Relaxed point defects in Ag2HgGeTe2Se2 (C2)

Each is one defect in a periodic cell, named by the atoms that it adds and removes. Nearby atoms may have rearranged, and its site needn't be the most stable one. Unless it was free, the lattice is the bulk crystal's, which may come from another functional.

Ge in place of one Te atom (Ag12Ge7Hg6Se12Te11, charge -2), loosely relaxed in r2SCAN+rVV10:
48
Lattice="-4.1194 9.1623 -5.5226 4.1194 9.1623 5.5226 5.2597 0 -10.9606" pbc="T T T"
Se 1.631 7.588 -14.794
Ge -0.016 8.902 -13.654
Ag 2.697 6.416 -12.751
Ag 2.654 12.406 -12.442
Ge 1.287 10.276 -11.995
Hg 5.082 14.781 -11.153
Hg 5.041 8.943 -11.042
Hg 5.34 2.774 -10.735
Te 2.41 8.144 -10.619
Te 2.884 13.536 -9.956
Ag 0.614 9.949 -9.314
Se 5.828 10.757 -8.982
Se 5.858 4.615 -8.87
Se -0.842 7.7 -8.902
Ge 3.692 5.846 -8.496
Ge 3.949 11.961 -8.146
Se 2.097 10.734 -7.307
Se 2.212 4.358 -7.201
Ag 0.206 6.076 -7.063
Ag 0.037 12.445 -7.092
Ag 6.719 9.406 -6.935
Te 4.91 7.302 -6.482
Te -1.911 10.493 -6.402
Te 4.963 13.586 -6.324
Hg 3.131 2.304 -5.531
Hg 2.734 15.097 -5.522
Hg 2.794 8.688 -5.411
Te 0.499 13.64 -4.653
Te 0.411 7.429 -4.629
Te 7.189 10.487 -4.457
Ag 5.066 6.444 -3.876
Ag -1.59 9.276 -3.929
Ag 5.284 12.55 -3.807
Se 3.312 10.734 -3.551
Se 3.137 4.677 -3.49
Ge 1.408 11.973 -2.839
Ge 1.285 5.892 -2.693
Ge 1.28 18.026 -2.723
Se -0.548 10.85 -2.136
Se -0.595 4.684 -1.871
Se 6.201 7.73 -1.934
Ag 4.184 9.43 -1.471
Te 2.103 7.588 -0.852
Te 2.212 13.5 -0.861
Te 4.612 10.55 0.977
Ag 2.531 6.299 1.505
Ag 2.623 12.424 1.674
Se 3.463 7.671 3.509

Ge in place of one Te atom (Ag12Ge7Hg6Se12Te11, charge -1, atomic moments summing to 0.7 μB), relaxed in r2SCAN+rVV10:
48
Lattice="-4.1194 9.1623 -5.5226 4.1194 9.1623 5.5226 5.2597 0 -10.9606" pbc="T T T"
Se 1.651 7.595 -14.76
Ge -0.008 8.928 -13.689
Ag 2.648 6.465 -12.666
Ag 2.62 12.346 -12.422
Ge 1.272 10.183 -11.894
Hg 5.105 14.83 -11.148
Hg 5.148 8.99 -11.02
Hg 5.269 2.773 -10.905
Te 2.575 8.068 -10.456
Te 2.903 13.551 -9.983
Ag 0.617 9.907 -9.28
Se -0.868 7.704 -8.955
Se 5.883 10.804 -8.995
Se 5.764 4.515 -8.864
Ge 3.733 5.887 -8.413
Ge 3.984 11.983 -8.169
Se 2.137 10.744 -7.33
Se 2.178 4.446 -7.224
Ag 0.149 6.148 -7.078
Ag 0.05 12.401 -7.144
Ag 6.735 9.412 -6.972
Te 4.913 7.344 -6.445
Te -1.915 10.496 -6.419
Te 4.963 13.581 -6.315
Hg 2.712 15.093 -5.585
Hg 3.162 2.332 -5.526
Hg 2.773 8.728 -5.389
Te 0.492 13.617 -4.698
Te 0.41 7.445 -4.619
Te 7.163 10.496 -4.48
Ag -1.597 9.291 -3.95
Ag 5.05 6.424 -3.846
Ag 5.269 12.527 -3.788
Se 3.133 4.665 -3.514
Se 3.291 10.735 -3.52
Ge 1.379 11.985 -2.851
Ge 1.275 18.042 -2.75
Ge 1.294 5.897 -2.7
Se -0.562 10.825 -2.122
Se 6.213 7.774 -1.957
Se -0.622 4.729 -1.9
Ag 4.093 9.362 -1.453
Te 2.202 13.521 -0.893
Te 2.133 7.488 -0.775
Te 4.656 10.577 0.925
Ag 2.491 6.14 1.602
Ag 2.691 12.454 1.628
Se 3.461 7.682 3.481

Ge in place of one Ag atom (Ag11Ge7Hg6Se12Te12, charge +3), relaxed in r2SCAN+rVV10:
48
Lattice="-4.1194 9.1623 -5.5226 4.1194 9.1623 5.5226 5.2597 0 -10.9606" pbc="T T T"
Se 1.912 7.763 -14.559
Ag 2.77 12.353 -12.643
Ag 2.759 6.435 -12.519
Te 0.78 10.562 -11.862
Hg 5.24 2.885 -10.763
Hg 5.315 8.525 -10.679
Te 3.008 13.549 -10.163
Te 2.9 7.427 -9.976
Ag 1.026 9.442 -9.39
Se 5.786 10.721 -9.079
Se -0.908 7.676 -9.041
Se 5.883 4.759 -8.941
Ge 3.928 11.97 -8.281
Ge 3.875 5.814 -8.164
Ge 4.004 18.201 -8.239
Se 1.946 10.898 -7.481
Se 1.976 4.588 -7.41
Ag -0.129 6.196 -7.113
Ag 6.594 9.395 -7.019
Ag 0.024 12.673 -6.958
Te 4.923 13.605 -6.476
Te 4.821 7.37 -6.286
Te -1.861 10.532 -6.311
Hg 2.748 9.081 -5.673
Hg 2.571 2.68 -5.511
Hg 2.664 14.866 -5.481
Te 0.475 7.399 -4.717
Te 7.125 10.554 -4.591
Te 0.332 13.71 -4.481
Ge -1.413 9.152 -4.074
Ag 5.184 12.554 -3.982
Ag 5.201 6.25 -3.794
Se 3.29 10.719 -3.564
Se 3.115 4.637 -3.515
Ge 1.342 11.885 -2.91
Ge 1.312 17.976 -2.709
Ge 1.312 5.845 -2.584
Se -0.644 10.517 -2.203
Se 6.319 7.687 -1.955
Se -0.598 4.648 -1.886
Ag 4.454 9.504 -1.558
Te 2.35 7.594 -0.943
Te 2.244 13.291 -0.885
Hg -0.049 14.737 -0.371
Te 4.479 10.472 1.032
Ag 2.479 6.627 1.597
Ag 2.559 12.417 1.709
Se 3.499 7.751 3.694

Ge in place of one Ag atom (Ag11Ge7Hg6Se12Te12, charge +1), loosely relaxed in r2SCAN+rVV10:
48
Lattice="-4.1194 9.1623 -5.5226 4.1194 9.1623 5.5226 5.2597 0 -10.9606" pbc="T T T"
Ag 2.897 12.417 -12.7
Ag 2.693 6.459 -12.538
Te 0.861 10.458 -12.041
Hg 5.33 8.783 -10.861
Te 2.861 13.404 -10.107
Te 2.994 7.512 -10.043
Ag 1.03 9.529 -9.472
Se 5.667 16.541 -9.151
Se -0.888 7.71 -9.116
Se 5.859 4.676 -9.011
Se 5.863 10.767 -8.998
Ge 3.928 17.955 -8.277
Ge 3.935 5.855 -8.219
Ge 3.93 11.92 -8.22
Se 2.039 4.682 -7.376
Se 1.978 10.791 -7.427
Ag 0.11 6.511 -7.068
Ag 6.739 9.411 -6.988
Ag -0.018 12.566 -7.019
Te 4.898 13.569 -6.428
Te 4.833 7.457 -6.334
Te -1.801 10.371 -6.33
Hg 2.684 2.628 -5.548
Hg 2.607 8.938 -5.488
Hg 2.62 14.872 -5.53
Te 0.281 7.545 -4.532
Te 7.167 10.516 -4.538
Te 0.387 13.593 -4.512
Ag 5.15 6.286 -3.871
Ag 5.314 12.588 -3.92
Ge -1.827 9.233 -3.71
Se 3.373 10.784 -3.562
Se 3.083 4.64 -3.533
Ge 1.505 11.984 -2.758
Ge 1.246 5.878 -2.66
Ge 1.313 17.985 -2.747
Se -0.337 10.746 -1.952
Se -0.619 4.648 -1.881
Se 6.134 7.667 -1.921
Ag 4.285 9.521 -1.507
Te 2.318 7.508 -0.927
Te 2.343 13.637 -0.902
Hg -0.18 14.588 -0.293
Hg 0.071 2.703 0.02
Te 4.515 10.542 1.012
Ag 2.532 6.458 1.567
Ag 2.562 12.536 1.59
Se 3.515 7.684 3.606

Ge in place of one Ag atom (Ag11Ge7Hg6Se12Te12, charge +2, atomic moments summing to 0.7 μB), loosely relaxed in r2SCAN+rVV10:
48
Lattice="-4.1194 9.1623 -5.5226 4.1194 9.1623 5.5226 5.2597 0 -10.9606" pbc="T T T"
Se 1.703 7.588 -14.607
Ag 2.79 12.341 -12.684
Ag 2.733 6.473 -12.525
Te 0.798 10.493 -11.941
Hg 5.304 2.766 -10.861
Hg 5.335 8.637 -10.777
Te 2.961 13.479 -10.157
Te 2.96 7.469 -9.997
Ag 1.027 9.473 -9.416
Se -0.908 7.686 -9.082
Se 5.877 4.708 -8.987
Se 5.824 10.733 -9.03
Ge 3.933 11.95 -8.255
Ge 3.94 18.076 -8.257
Ge 3.906 5.812 -8.196
Se 1.974 10.842 -7.45
Se 2.002 4.626 -7.401
Ag -0.072 6.299 -7.107
Ag 6.646 9.407 -6.981
Ag 0.063 12.642 -6.948
Te 4.893 13.618 -6.471
Te -1.824 10.489 -6.394
Te 4.863 7.37 -6.311
Hg 2.708 8.984 -5.593
Hg 2.618 2.672 -5.52
Hg 2.621 14.871 -5.501
Te 0.411 7.443 -4.658
Te 7.137 10.559 -4.554
Te 0.336 13.679 -4.458
Ag 5.226 12.604 -3.972
Ge -1.531 9.175 -3.944
Ag 5.202 6.231 -3.822
Se 3.297 10.791 -3.595
Se 3.122 4.608 -3.506
Ge 1.395 11.95 -2.807
Ge 1.298 17.988 -2.754
Ge 1.299 5.856 -2.648
Se -0.481 10.625 -2.027
Se -0.594 4.679 -1.862
Se 6.195 7.684 -1.939
Ag 4.344 9.535 -1.593
Te 2.344 7.545 -0.954
Te 2.297 13.432 -0.835
Hg -0.076 14.754 -0.262
Te 4.479 10.49 0.978
Ag 2.462 6.582 1.582
Ag 2.588 12.444 1.729
Se 3.497 7.735 3.646

Ge in place of one Hg atom (Ag12Ge7Hg5Se12Te12, charge +2), loosely relaxed in r2SCAN+rVV10:
48
Lattice="-4.1194 9.1623 -5.5226 4.1194 9.1623 5.5226 5.2597 0 -10.9606" pbc="T T T"
Se 1.758 7.692 -14.584
Ag 2.77 12.486 -12.649
Ag 2.629 6.394 -12.533
Te 0.793 10.588 -11.934
Ge 5.242 3.017 -10.955
Hg 5.214 8.784 -10.954
Hg 5.238 14.833 -10.929
Te 2.914 7.489 -10.057
Te 2.932 13.507 -10.093
Ag 0.979 9.54 -9.447
Se 5.864 4.594 -9.138
Se -0.957 7.783 -8.996
Se 5.763 10.709 -9
Ge 3.852 5.81 -8.296
Ge 3.856 11.894 -8.227
Ge 4.024 18.066 -8.205
Se 1.999 4.607 -7.462
Se 1.987 10.682 -7.374
Ag 0.035 6.368 -7.081
Ag 6.763 9.456 -6.975
Ag 0.092 12.49 -7
Te 4.829 13.575 -6.455
Te 4.896 7.364 -6.442
Te -2.074 10.675 -6.357
Hg 2.616 2.724 -5.453
Hg 2.601 8.684 -5.452
Hg 2.627 14.971 -5.455
Te 7.304 10.67 -4.593
Te 0.306 7.339 -4.511
Te 0.402 13.573 -4.514
Ag -1.533 9.46 -3.975
Ag 5.132 12.494 -3.973
Ag 5.239 6.382 -3.893
Se 3.238 10.688 -3.566
Se 3.241 4.634 -3.493
Ge 1.369 5.803 -2.651
Ge 1.362 11.904 -2.722
Ge 1.198 18.063 -2.733
Se -0.547 10.721 -1.95
Se 6.194 7.771 -1.944
Se -0.635 4.556 -1.848
Ag 4.24 9.504 -1.509
Te 2.266 7.503 -0.89
Te 2.281 13.538 -0.872
Te 4.436 10.57 0.978
Ag 2.654 6.421 1.574
Ag 2.443 12.464 1.645
Se 3.472 7.689 3.653

Ge in place of one Hg atom (Ag12Ge7Hg5Se12Te12, charge +1, atomic moments summing to 0.7 μB), relaxed in r2SCAN+rVV10:
48
Lattice="-4.1194 9.1623 -5.5226 4.1194 9.1623 5.5226 5.2597 0 -10.9606" pbc="T T T"
Se 1.722 7.684 -14.564
Ag 2.754 12.491 -12.637
Ag 2.654 6.412 -12.529
Te 0.778 10.56 -11.944
Hg 5.222 8.758 -10.955
Ge 5.246 2.971 -10.95
Hg 5.238 14.849 -10.939
Te 2.939 13.515 -10.081
Te 2.922 7.487 -10.033
Ag 0.989 9.537 -9.443
Se 5.842 4.667 -9.067
Se -0.926 7.733 -9.045
Se 5.783 10.712 -9.014
Ge 3.877 5.84 -8.239
Ge 3.889 11.913 -8.222
Ge 3.965 18.042 -8.205
Se 2.013 4.619 -7.437
Se 2.006 10.718 -7.391
Ag 0.041 6.371 -7.08
Ag 6.796 9.456 -6.999
Ag 0.061 12.488 -7.024
Te 4.891 7.423 -6.405
Te -1.961 10.565 -6.407
Te 4.866 13.57 -6.434
Hg 2.615 2.7 -5.46
Hg 2.604 8.745 -5.461
Hg 2.622 14.93 -5.464
Te 0.317 7.404 -4.545
Te 7.189 10.564 -4.544
Te 0.367 13.565 -4.532
Ag -1.567 9.457 -3.952
Ag 5.218 6.379 -3.885
Ag 5.161 12.493 -3.945
Se 3.22 10.721 -3.552
Se 3.223 4.637 -3.517
Ge 1.344 5.832 -2.708
Ge 1.332 11.917 -2.726
Ge 1.261 18.038 -2.738
Se -0.613 4.628 -1.904
Se 6.16 7.727 -1.9
Se -0.567 10.722 -1.938
Ag 4.233 9.515 -1.51
Te 2.271 7.498 -0.915
Te 2.273 13.538 -0.882
Te 4.448 10.548 0.992
Ag 2.62 6.43 1.569
Ag 2.457 12.474 1.647
Se 3.506 7.685 3.627
